Relaxed structures: P63/mmc Hf(0001) on P63mc CdSe(10-10)

7 cells of Hf(0001) on 2 of CdSe(10-10), with [1-540] along [1-21-3]; the film is strained by +2.8% and −3.3% in the plane and −0.2% along its normal. The learned potential PET-MAD placed the film on the substrate, for up to three pairs of terminations. DFT then relaxed up to 6 Å on each side of the interface, with the rest of the substrate held and the rest of the film rigid, and the same atoms of each slab alone.

The interface (Cd24Hf35Se24), relaxed in r2SCAN+rVV10:
83
Lattice="4.3285 7.0487 0 -4.3285 7.0487 0 0 0 46.08" pbc="T T F"
Se -2.165 4.154 6.757
Se 2.163 4.154 6.757
Cd -2.161 6.536 7.594
Cd 2.167 6.535 7.594
Cd 0 3.524 8.105
Cd 0 10.572 8.105
Se 0.001 0.805 8.225
Se 0.001 7.853 8.225
Se -0.001 4.354 10.659
Cd 0.001 7.003 10.744
Se -0.001 11.402 10.659
Cd 0.001 14.052 10.744
Se -2.164 7.919 11.937
Se 2.164 7.919 11.937
Cd -2.164 10.571 11.937
Cd 2.164 10.571 11.937
Se -2.164 4.394 14.436
Se 2.164 4.394 14.436
Cd -2.164 7.047 14.436
Cd 2.164 7.047 14.436
Se 0 0.87 15.685
Cd 0 3.523 15.685
Se 0 7.919 15.685
Cd 0 10.571 15.685
Se 0 4.394 18.184
Cd 0 7.047 18.184
Se 0 11.443 18.184
Cd 0 14.096 18.184
Se -2.164 7.919 19.434
Se 2.164 7.919 19.434
Cd -2.164 10.571 19.434
Cd 2.164 10.571 19.434
Se -2.164 4.394 21.933
Se 2.164 4.394 21.933
Cd -2.164 7.047 21.933
Cd 2.164 7.047 21.933
Cd 0.001 3.179 22.899
Se 0.01 7.998 23.119
Cd 0.003 10.644 23.099
Se 0 0.642 23.393
Se -0.032 4.449 25.292
Cd 0.218 7.041 25.5
Se -0.153 11.237 25.627
Cd -2.06 4.286 26.935
Cd -0.191 13.505 26.909
Cd 1.831 3.817 27.026
Se 1.862 8.388 27.31
Se -1.662 7.67 27.392
Hf 0.361 7.151 29.289
Hf -0.14 4.185 29.435
Hf -2.713 6.117 29.385
Hf 3.584 8.181 29.362
Hf 1.004 10.203 29.37
Hf 2.89 5.137 29.525
Hf -2.118 9.262 29.502
Hf -1.514 2.859 31.782
Hf -0.909 5.918 31.807
Hf 2.17 6.926 31.788
Hf -3.413 7.85 31.836
Hf -0.244 8.892 31.809
Hf 0.389 11.894 31.849
Hf 1.558 3.87 31.895
Hf -0.205 4.152 34.36
Hf 2.887 5.159 34.36
Hf -2.679 6.166 34.36
Hf 0.413 7.173 34.36
Hf 3.505 8.18 34.36
Hf -2.06 9.187 34.36
Hf 1.031 10.194 34.36
Hf -1.545 2.84 36.919
Hf 1.547 3.847 36.919
Hf -0.927 5.861 36.919
Hf 2.165 6.868 36.919
Hf -3.4 7.875 36.919
Hf -0.308 8.882 36.919
Hf 0.31 11.903 36.919
Hf -0.253 4.137 39.334
Hf 2.839 5.144 39.334
Hf -2.726 6.151 39.334
Hf 0.366 7.157 39.334
Hf 3.457 8.164 39.334
Hf -2.108 9.171 39.334
Hf 0.984 10.178 39.334

The strained slab of P63/mmc Hf(0001) alone (Hf35), relaxed in r2SCAN+rVV10:
35
Lattice="4.3285 7.0487 0 -4.3285 7.0487 0 0 0 23.04" pbc="T T F"
Hf -0.199 4.213 6.607
Hf 2.892 5.219 6.608
Hf -2.672 6.226 6.607
Hf 0.418 7.233 6.608
Hf 3.512 8.24 6.608
Hf -2.055 9.247 6.608
Hf 1.038 10.253 6.608
Hf -1.496 2.886 8.964
Hf 1.594 3.893 8.964
Hf -0.879 5.906 8.964
Hf 2.213 6.914 8.964
Hf -3.352 7.92 8.965
Hf -0.261 8.928 8.964
Hf 0.358 11.949 8.964
Hf -0.182 4.173 11.519
Hf 2.909 5.18 11.519
Hf -2.656 6.187 11.519
Hf 0.436 7.194 11.519
Hf 3.528 8.2 11.519
Hf -2.037 9.207 11.519
Hf 1.054 10.214 11.519
Hf -1.522 2.861 14.077
Hf 1.57 3.868 14.077
Hf -0.904 5.882 14.077
Hf 2.188 6.889 14.077
Hf -3.377 7.896 14.077
Hf -0.285 8.903 14.077
Hf 0.333 11.924 14.077
Hf -0.23 4.157 16.493
Hf 2.862 5.164 16.493
Hf -2.703 6.171 16.493
Hf 0.389 7.178 16.493
Hf 3.48 8.185 16.493
Hf -2.085 9.192 16.493
Hf 1.007 10.199 16.493
